Relaxed structures: Sr2Ag2In

Films of Sr2Ag2In were cut with (010) or (100) faces. Each has the bulk's composition, and bare surfaces. Indices refer to the conventional cell of the ordered crystal (C2/c). The in-plane lattice was held at the bulk's, and all atoms relaxed.

The (010) surface of Sr2Ag2In (C2/c), 12.2 Å film, relaxed in r2SCAN:
40
Lattice="8.8702 0.0035 0 -2.5397 10.3611 0 0 0 24.0503" pbc="T T F"
Sr 6.632 3.392 6.522
Sr 4.133 6.974 6.522
In 6.653 0.003 6.711
Ag 4.111 1.086 6.791
Ag -2.216 9.277 6.791
Sr 2.236 3.531 8.165
Sr -0.341 6.832 8.165
Ag -0.313 1.413 8.33
Ag 2.208 8.95 8.33
In 2.218 0.001 8.552
In 5.383 5.183 9.398
Ag -0.886 3.879 9.534
Ag 2.781 6.484 9.534
Sr 5.391 1.55 9.672
Sr 5.374 8.816 9.672
Ag 3.538 3.786 11.256
In 0.948 5.181 11.326
Ag 7.227 6.58 11.256
Sr 0.921 1.554 11.43
Sr 0.975 8.809 11.43
Sr 6.68 3.63 12.62
Sr 4.086 6.736 12.62
In 6.653 0.003 12.724
Ag 4.062 1.398 12.794
Ag -2.167 8.965 12.794
Sr 2.209 3.634 14.378
Sr -0.314 6.729 14.378
Ag 8.486 1.305 14.516
Ag 2.279 9.061 14.516
In 2.218 0.001 14.652
In 5.383 5.183 15.498
Ag 7.913 3.771 15.72
Ag 2.853 6.595 15.72
Sr 5.364 1.653 15.885
Sr 5.401 8.713 15.885
Ag 3.489 4.098 17.26
In 0.948 5.181 17.339
Ag 7.276 6.268 17.26
Sr 0.968 1.792 17.528
Sr 0.927 8.571 17.528

The (100) surface of Sr2Ag2In (C2/c), 10.3 Å film, relaxed in r2SCAN:
20
Lattice="8.8702 0 0 0 6.1611 0 0 0 21.19" pbc="T T F"
Sr 6.668 2.135 6.405
Sr 2.233 4.026 6.405
Ag 0.923 0.868 6.817
Ag 5.358 5.293 6.817
In 3.526 0.993 7.934
In 7.961 5.168 7.934
Ag 6.105 0.855 9.385
Ag 1.669 5.306 9.385
Sr 0.328 2.236 9.567
Sr 4.763 3.925 9.567
Sr 3.488 0.845 11.623
Sr 7.923 5.316 11.623
Ag 6.581 2.225 11.805
Ag 2.146 3.936 11.805
In 0.29 2.087 13.256
In 4.725 4.074 13.256
Ag 2.892 2.212 14.373
Ag 7.327 3.949 14.373
Sr 6.018 0.945 14.785
Sr 1.582 5.216 14.785

The (100) surface of Sr2Ag2In (C2/c), 10.3 Å film, relaxed in PBEsol:
20
Lattice="8.7341 0 0 0 6.0929 0 0 0 21.19" pbc="T T F"
Sr 6.552 2.11 6.452
Sr 2.185 3.983 6.452
Ag 0.901 0.875 6.838
Ag 5.268 5.218 6.838
In 3.466 0.974 7.97
In 7.834 5.119 7.97
Ag 6.003 0.847 9.397
Ag 1.636 5.246 9.397
Sr 0.321 2.211 9.577
Sr 4.688 3.882 9.577
Sr 3.437 0.835 11.613
Sr 7.804 5.258 11.613
Ag 6.488 2.2 11.793
Ag 2.121 3.893 11.793
In 0.291 2.073 13.22
In 4.658 4.02 13.22
Ag 2.857 2.172 14.352
Ag 7.224 3.921 14.352
Sr 5.939 0.937 14.738
Sr 1.572 5.156 14.738
